Relaxed structures from a DFT study of B on Si's site at the 90° Shockley partial in Si (Fd-3m)

They can include metastable forms and reference structures, such as a clean host or a free molecule. Learned potentials proposed many of the starting structures, and made any amorphous part.

The defect in the dipole's cell (BSi575, charge -1), relaxed in r2SCAN:
576
Lattice="18.8433 -18.9121 -0.0004 21.0148 18.9121 -0.0003 0 0 15.3992" pbc="T T T"
Si 23.082 -12.99 0.045
Si 18.669 -12.201 0.042
Si 25.255 -12.154 0.035
Si 11.929 -9.853 0.036
Si 14.168 -9.049 0.002
Si 9.705 -5.791 0.049
Si 26.258 9.04 0.006
Si 28.495 9.849 0.037
Si 15.162 12.177 0.038
Si 21.752 12.21 0.042
Si 17.338 13.005 0.045
Si 21.005 -16.152 0.106
Si 16.55 -15.35 0.098
Si 16.454 -12.989 0.052
Si 7.475 -6.662 0.055
Si 9.696 -3.373 0.069
Si 31.749 -2.841 0.143
Si 5.066 -2.75 0.112
Si 35.353 2.757 0.114
Si 8.648 2.898 0.128
Si 30.723 3.374 0.074
Si 4.338 3.569 0.104
Si 30.715 5.789 0.051
Si 32.945 6.66 0.055
Si 23.968 12.995 0.051
Si 17.235 15.357 0.105
Si 23.869 15.356 0.097
Si 19.413 16.162 0.107
Si 37.943 -0.392 0.198
Si 2.478 0.402 0.199
Si 4.737 -0.393 0.264
Si 35.687 0.403 0.265
Si 9.091 0.619 0.533
Si 31.229 -0.576 0.593
Si 11.363 0.629 1.421
Si 28.927 -0.516 1.658
Si 15.752 -0.394 1.686
Si 18.017 0.396 1.748
Si 24.746 0.393 1.729
Si 26.369 -5.914 1.841
Si 26.439 -3.576 1.812
Si 13.152 -3.474 1.822
Si 19.914 -3.536 1.825
Si 28.638 -2.846 1.799
Si 15.453 -2.74 1.815
Si 22.152 -2.728 1.816
Si 22.465 -0.384 1.764
Si 18.291 2.746 1.811
Si 24.982 2.742 1.809
Si 11.777 2.912 1.781
Si 27.286 3.434 1.849
Si 20.528 3.549 1.823
Si 13.992 3.599 1.798
Si 14.053 5.939 1.839
Si 15.294 -9.84 1.931
Si 21.948 -9.841 1.916
Si 28.519 -9.793 1.861
Si 17.526 -9.053 1.918
Si 24.142 -9.032 1.905
Si 30.732 -6.775 1.858
Si 17.564 -6.689 1.874
Si 24.167 -6.688 1.863
Si 13.085 -5.856 1.879
Si 19.798 -5.895 1.865
Si 27.345 5.823 1.892
Si 20.633 5.908 1.863
Si 16.259 6.707 1.862
Si 22.867 6.696 1.874
Si 9.686 6.803 1.857
Si 16.279 9.052 1.905
Si 22.898 9.06 1.917
Si 11.901 9.819 1.861
Si 25.132 9.841 1.931
Si 18.476 9.856 1.916
Si 17.691 -16.142 2.03
Si 19.889 -15.349 2.023
Si 13.088 -13.022 1.986
Si 19.785 -12.993 1.973
Si 15.314 -12.211 1.971
Si 21.982 -12.196 1.964
Si 10.811 -9.033 1.962
Si 10.827 -6.626 1.962
Si 32.909 -5.965 1.965
Si 6.318 -5.89 1.985
Si 32.84 -3.631 2.041
Si 6.244 -3.516 2.024
Si 34.978 -2.756 2.039
Si 8.465 -2.65 2.031
Si 31.951 2.652 2.041
Si 5.438 2.769 2.039
Si 34.171 3.519 2.026
Si 7.567 3.662 2.04
Si 7.507 5.994 1.966
Si 29.593 6.613 1.967
Si 29.608 9.021 1.963
Si 18.438 12.21 1.964
Si 25.106 12.213 1.97
Si 20.636 13.003 1.973
Si 20.53 15.359 2.023
Si 22.728 16.151 2.03
Si 1.407 -0.4 2.118
Si 39.011 0.409 2.119
Si 34.617 -0.409 2.209
Si 5.804 0.421 2.213
Si 8.086 -0.311 2.393
Si 32.342 0.319 2.4
Si 12.378 -0.304 3.417
B 28.036 0.318 3.448
Si 26.009 -0.312 3.576
Si 14.674 0.407 3.586
Si 29.636 -3.737 3.732
Si 16.556 -3.539 3.746
Si 23.248 -3.493 3.739
Si 18.819 -2.749 3.743
Si 25.471 -2.657 3.714
Si 12.027 -2.646 3.739
Si 19.096 -0.398 3.679
Si 21.356 0.406 3.678
Si 28.342 2.385 3.706
Si 15 2.752 3.715
Si 21.619 2.759 3.742
Si 17.223 3.541 3.739
Si 23.883 3.539 3.745
Si 10.774 3.76 3.733
Si 18.643 -9.836 3.847
Si 25.226 -9.822 3.834
Si 20.859 -9.037 3.836
Si 27.421 -9.045 3.789
Si 14.197 -6.673 3.808
Si 20.9 -6.675 3.793
Si 27.423 -6.725 3.768
Si 29.64 -6.041 3.772
Si 16.452 -5.903 3.793
Si 23.116 -5.858 3.782
Si 17.325 5.898 3.782
Si 23.974 5.902 3.792
Si 10.779 6.066 3.77
Si 12.998 6.746 3.768
Si 19.54 6.699 3.793
Si 26.23 6.663 3.807
Si 12.999 9.067 3.788
Si 19.57 9.058 3.836
Si 15.196 9.843 3.834
Si 21.786 9.85 3.847
Si 16.551 -15.35 3.947
Si 16.455 -12.989 3.901
Si 23.082 -12.991 3.895
Si 18.671 -12.198 3.892
Si 25.255 -12.156 3.885
Si 11.921 -9.869 3.884
Si 14.161 -9.058 3.851
Si 7.474 -6.661 3.904
Si 9.705 -5.791 3.898
Si 9.696 -3.373 3.919
Si 30.656 3.302 3.912
Si 30.696 5.739 3.897
Si 32.928 6.636 3.903
Si 26.256 9.046 3.851
Si 28.494 9.851 3.885
Si 15.162 12.178 3.884
Si 21.752 12.21 3.892
Si 17.338 13.005 3.895
Si 23.968 12.995 3.901
Si 23.868 15.356 3.947
Si 21.005 -16.152 3.956
Si 31.76 -2.87 3.979
Si 5.065 -2.75 3.962
Si 2.478 0.402 4.049
Si 35.354 2.756 3.962
Si 8.648 2.898 3.978
Si 4.338 3.568 3.954
Si 17.235 15.357 3.952
Si 19.413 16.162 3.956
Si 4.737 -0.393 4.114
Si 37.938 -0.392 4.051
Si 35.678 0.4 4.116
Si 31.289 -0.59 4.368
Si 9.091 0.619 4.383
Si 28.952 -0.514 5.061
Si 11.363 0.629 5.271
Si 15.752 -0.394 5.536
Si 24.744 0.393 5.484
Si 26.445 -3.569 5.634
Si 28.639 -2.815 5.599
Si 22.463 -0.382 5.581
Si 18.017 0.396 5.596
Si 11.777 2.912 5.631
Si 27.296 3.422 5.62
Si 13.992 3.599 5.648
Si 28.519 -9.794 5.711
Si 30.733 -6.779 5.706
Si 17.564 -6.69 5.722
Si 24.171 -6.684 5.709
Si 13.085 -5.856 5.728
Si 19.797 -5.895 5.711
Si 26.373 -5.908 5.686
Si 13.151 -3.474 5.672
Si 19.914 -3.536 5.669
Si 15.453 -2.74 5.665
Si 22.152 -2.727 5.653
Si 18.29 2.746 5.66
Si 24.986 2.738 5.665
Si 20.528 3.548 5.67
Si 27.346 5.815 5.71
Si 14.053 5.939 5.689
Si 20.633 5.908 5.713
Si 16.259 6.707 5.711
Si 22.867 6.696 5.721
Si 9.685 6.802 5.707
Si 11.902 9.816 5.713
Si 13.085 -13.026 5.832
Si 19.786 -12.992 5.822
Si 15.312 -12.213 5.819
Si 21.983 -12.195 5.813
Si 15.293 -9.841 5.779
Si 21.949 -9.839 5.765
Si 17.525 -9.054 5.766
Si 10.811 -9.034 5.809
Si 24.144 -9.029 5.753
Si 10.827 -6.627 5.81
Si 32.912 -5.972 5.815
Si 6.317 -5.89 5.834
Si 7.507 5.994 5.816
Si 29.592 6.61 5.803
Si 29.608 9.018 5.807
Si 16.278 9.052 5.754
Si 22.898 9.06 5.767
Si 25.131 9.841 5.779
Si 18.476 9.856 5.766
Si 18.437 12.21 5.814
Si 25.106 12.213 5.82
Si 20.636 13.003 5.823
Si 17.692 -16.142 5.88
Si 19.889 -15.349 5.873
Si 32.848 -3.64 5.886
Si 6.243 -3.516 5.874
Si 34.98 -2.757 5.888
Si 8.465 -2.65 5.881
Si 31.942 2.645 5.866
Si 5.438 2.769 5.889
Si 34.165 3.514 5.87
Si 7.567 3.662 5.891
Si 20.529 15.359 5.873
Si 22.728 16.151 5.88
Si 1.406 -0.401 5.968
Si 39.011 0.409 5.968
Si 34.597 -0.413 6.059
Si 5.804 0.421 6.063
Si 8.086 -0.311 6.243
Si 32.308 0.311 6.238
Si 28.062 0.306 7.205
Si 12.378 -0.304 7.266
Si 25.766 -0.384 7.424
Si 14.674 0.408 7.436
Si 29.638 -3.703 7.55
Si 19.105 -0.397 7.523
Si 21.369 0.406 7.514
Si 27.424 -9.039 7.637
Si 20.889 -6.686 7.641
Si 27.427 -6.717 7.614
Si 29.639 -6.016 7.607
Si 16.455 -5.9 7.642
Si 23.103 -5.879 7.629
Si 16.559 -3.536 7.595
Si 23.213 -3.522 7.584
Si 18.823 -2.747 7.589
Si 25.436 -2.729 7.554
Si 12.027 -2.646 7.589
Si 28.39 2.644 7.577
Si 15 2.753 7.565
Si 21.617 2.759 7.591
Si 17.223 3.542 7.588
Si 23.878 3.542 7.59
Si 10.774 3.76 7.583
Si 17.324 5.899 7.632
Si 23.975 5.904 7.64
Si 10.779 6.066 7.62
Si 12.998 6.745 7.619
Si 19.54 6.7 7.642
Si 26.235 6.651 7.642
Si 12.999 9.066 7.639
Si 16.452 -12.991 7.75
Si 23.083 -12.989 7.744
Si 18.668 -12.202 7.741
Si 25.255 -12.153 7.734
Si 11.929 -9.854 7.733
Si 18.638 -9.841 7.696
Si 25.227 -9.818 7.682
Si 14.168 -9.05 7.7
Si 20.853 -9.045 7.685
Si 14.2 -6.668 7.657
Si 9.705 -5.792 7.747
Si 30.714 5.786 7.744
Si 26.258 9.038 7.694
Si 19.569 9.059 7.686
Si 15.196 9.841 7.685
Si 21.786 9.85 7.697
Si 28.494 9.848 7.731
Si 15.164 12.175 7.735
Si 21.751 12.211 7.742
Si 17.338 13.005 7.745
Si 21.005 -16.151 7.806
Si 16.548 -15.351 7.796
Si 7.475 -6.662 7.752
Si 9.696 -3.374 7.768
Si 31.774 -2.88 7.83
Si 5.065 -2.75 7.812
Si 35.35 2.756 7.808
Si 8.648 2.898 7.828
Si 30.72 3.37 7.761
Si 4.339 3.569 7.803
Si 32.944 6.658 7.751
Si 23.968 12.995 7.751
Si 17.235 15.357 7.804
Si 23.867 15.356 7.797
Si 19.413 16.162 7.806
Si 37.934 -0.392 7.897
Si 2.477 0.402 7.9
Si 4.736 -0.393 7.965
Si 35.672 0.4 7.96
Si 31.327 -0.605 8.241
Si 9.092 0.619 8.233
Si 29.052 -0.609 9.096
Si 11.364 0.629 9.121
Si 15.755 -0.394 9.384
Si 22.428 -0.382 9.445
Si 18.021 0.395 9.442
Si 24.691 0.404 9.379
Si 30.729 -6.767 9.547
Si 26.371 -5.916 9.536
Si 26.434 -3.578 9.492
Si 13.153 -3.473 9.521
Si 19.908 -3.537 9.52
Si 28.648 -2.889 9.472
Si 15.455 -2.739 9.514
Si 22.145 -2.732 9.507
Si 18.29 2.746 9.509
Si 24.977 2.75 9.513
Si 11.778 2.912 9.481
Si 20.527 3.548 9.519
Si 27.279 3.477 9.514
Si 13.992 3.6 9.499
Si 14.052 5.94 9.54
Si 15.294 -9.839 9.63
Si 21.947 -9.841 9.615
Si 28.519 -9.791 9.56
Si 17.526 -9.053 9.616
Si 24.143 -9.033 9.603
Si 17.562 -6.69 9.572
Si 24.167 -6.688 9.559
Si 13.086 -5.854 9.578
Si 19.795 -5.897 9.562
Si 20.634 5.908 9.562
Si 27.339 5.856 9.576
Si 16.259 6.708 9.563
Si 22.868 6.697 9.57
Si 9.686 6.804 9.556
Si 16.278 9.054 9.607
Si 22.899 9.06 9.616
Si 11.9 9.826 9.557
Si 25.133 9.837 9.625
Si 18.476 9.856 9.617
Si 17.689 -16.143 9.729
Si 19.888 -15.35 9.722
Si 13.088 -13.019 9.683
Si 19.784 -12.993 9.672
Si 15.315 -12.211 9.669
Si 21.982 -12.196 9.662
Si 10.814 -9.028 9.659
Si 10.828 -6.623 9.66
Si 32.913 -5.974 9.667
Si 6.318 -5.891 9.683
Si 32.85 -3.644 9.743
Si 6.244 -3.517 9.723
Si 34.98 -2.755 9.74
Si 8.466 -2.65 9.73
Si 31.953 2.658 9.727
Si 5.438 2.769 9.739
Si 34.174 3.52 9.722
Si 7.567 3.663 9.74
Si 7.508 5.995 9.665
Si 29.596 6.623 9.658
Si 29.61 9.028 9.659
Si 18.436 12.211 9.665
Si 25.107 12.21 9.667
Si 20.635 13.004 9.673
Si 20.528 15.36 9.724
Si 22.727 16.15 9.731
Si 1.403 -0.401 9.818
Si 39.005 0.408 9.818
Si 34.611 -0.408 9.916
Si 5.805 0.422 9.912
Si 8.086 -0.311 10.092
Si 32.33 0.323 10.103
Si 12.382 -0.303 11.116
Si 28.058 0.313 11.124
Si 25.762 -0.392 11.285
Si 14.679 0.407 11.287
Si 29.646 -3.735 11.428
Si 16.558 -3.537 11.446
Si 23.208 -3.525 11.437
Si 18.82 -2.748 11.442
Si 25.43 -2.735 11.413
Si 12.029 -2.646 11.439
Si 19.092 -0.397 11.378
Si 21.349 0.409 11.378
Si 28.397 2.655 11.436
Si 15.001 2.752 11.415
Si 21.614 2.76 11.442
Si 17.224 3.54 11.439
Si 23.876 3.546 11.445
Si 10.774 3.761 11.432
Si 18.638 -9.841 11.547
Si 25.226 -9.82 11.533
Si 20.853 -9.046 11.535
Si 27.422 -9.042 11.488
Si 14.2 -6.667 11.508
Si 20.887 -6.687 11.492
Si 27.424 -6.721 11.467
Si 29.642 -6.04 11.469
Si 16.455 -5.9 11.493
Si 23.102 -5.882 11.48
Si 17.326 5.898 11.482
Si 23.973 5.909 11.492
Si 10.779 6.067 11.47
Si 19.542 6.699 11.492
Si 26.228 6.671 11.507
Si 12.996 6.752 11.468
Si 12.995 9.075 11.488
Si 19.571 9.058 11.536
Si 15.194 9.845 11.537
Si 21.787 9.85 11.546
Si 16.55 -15.351 11.647
Si 16.453 -12.99 11.601
Si 23.082 -12.99 11.594
Si 18.669 -12.202 11.591
Si 25.255 -12.155 11.584
Si 11.929 -9.851 11.584
Si 14.168 -9.049 11.55
Si 7.475 -6.659 11.603
Si 9.706 -5.789 11.598
Si 9.697 -3.372 11.618
Si 30.727 3.377 11.62
Si 30.716 5.792 11.598
Si 32.947 6.661 11.603
Si 26.256 9.051 11.55
Si 28.495 9.853 11.584
Si 15.16 12.18 11.592
Si 21.752 12.21 11.591
Si 17.336 13.007 11.597
Si 23.97 12.992 11.6
Si 23.869 15.354 11.646
Si 21.005 -16.152 11.655
Si 31.772 -2.877 11.682
Si 5.066 -2.751 11.661
Si 2.478 0.402 11.747
Si 35.352 2.757 11.662
Si 8.648 2.899 11.677
Si 4.338 3.569 11.653
Si 17.231 15.359 11.658
Si 19.411 16.163 11.659
Si 4.737 -0.393 11.813
Si 37.933 -0.392 11.753
Si 35.671 0.4 11.823
Si 31.329 -0.601 12.103
Si 9.092 0.619 12.082
Si 29.061 -0.61 13.004
Si 11.364 0.629 12.97
Si 15.756 -0.394 13.239
Si 24.69 0.404 13.238
Si 28.644 -2.893 13.331
Si 22.427 -0.383 13.298
Si 18.022 0.395 13.302
Si 11.778 2.912 13.331
Si 13.992 3.6 13.347
Si 28.519 -9.791 13.412
Si 30.728 -6.768 13.414
Si 17.562 -6.69 13.423
Si 24.166 -6.689 13.411
Si 13.087 -5.854 13.429
Si 19.795 -5.897 13.413
Si 26.37 -5.917 13.389
Si 26.43 -3.579 13.35
Si 13.153 -3.473 13.372
Si 19.908 -3.537 13.372
Si 15.455 -2.74 13.366
Si 22.145 -2.732 13.361
Si 18.29 2.746 13.36
Si 24.977 2.749 13.364
Si 20.527 3.548 13.373
Si 27.279 3.475 13.373
Si 14.052 5.941 13.387
Si 20.633 5.908 13.413
Si 27.339 5.855 13.429
Si 16.259 6.707 13.411
Si 22.867 6.698 13.424
Si 9.685 6.804 13.407
Si 11.9 9.825 13.415
Si 13.088 -13.02 13.535
Si 19.785 -12.993 13.522
Si 15.315 -12.211 13.52
Si 21.982 -12.196 13.513
Si 15.294 -9.839 13.48
Si 21.947 -9.842 13.465
Si 17.526 -9.054 13.467
Si 10.814 -9.028 13.511
Si 24.143 -9.033 13.454
Si 10.828 -6.622 13.511
Si 32.907 -5.963 13.524
Si 6.318 -5.89 13.535
Si 7.507 5.995 13.516
Si 29.596 6.624 13.513
Si 29.61 9.029 13.511
Si 16.279 9.052 13.455
Si 22.898 9.061 13.467
Si 25.133 9.838 13.483
Si 18.476 9.856 13.466
Si 18.437 12.21 13.513
Si 25.107 12.211 13.521
Si 20.636 13.003 13.523
Si 17.691 -16.142 13.58
Si 19.889 -15.349 13.572
Si 32.837 -3.628 13.608
Si 6.244 -3.517 13.573
Si 34.974 -2.751 13.595
Si 8.466 -2.65 13.58
Si 31.951 2.652 13.585
Si 5.438 2.769 13.588
Si 34.173 3.518 13.574
Si 7.567 3.663 13.59
Si 20.53 15.359 13.573
Si 22.729 16.15 13.579
Si 1.408 -0.401 13.666
Si 39.014 0.409 13.666
Si 34.596 -0.406 13.777
Si 5.804 0.421 13.762
Si 8.086 -0.311 13.941
Si 32.304 0.315 13.989
Si 12.378 -0.303 14.966
Si 28.068 0.299 15.044
Si 25.767 -0.386 15.142
Si 14.674 0.408 15.136
Si 19.106 -0.397 15.235
Si 21.371 0.406 15.243
Si 27.422 -9.041 15.339
Si 20.888 -6.686 15.343
Si 27.423 -6.72 15.321
Si 29.635 -6.023 15.329
Si 16.456 -5.9 15.344
Si 23.102 -5.88 15.332
Si 29.631 -3.713 15.3
Si 16.56 -3.536 15.297
Si 23.213 -3.523 15.291
Si 18.824 -2.748 15.295
Si 25.435 -2.731 15.273
Si 12.027 -2.646 15.289
Si 28.392 2.648 15.293
Si 15 2.753 15.264
Si 21.616 2.759 15.293
Si 17.223 3.541 15.289
Si 23.875 3.543 15.297
Si 10.774 3.76 15.282
Si 17.325 5.898 15.331
Si 23.974 5.905 15.343
Si 10.779 6.066 15.319
Si 12.998 6.746 15.318
Si 19.54 6.699 15.343
Si 12.999 9.067 15.338
Si 18.639 -9.84 15.397
Si 25.226 -9.82 15.384
Si 20.853 -9.045 15.386
Si 14.201 -6.667 15.358
Si 26.234 6.654 15.369
Si 19.57 9.059 15.385
Si 15.196 9.842 15.385
Si 21.786 9.85 15.397
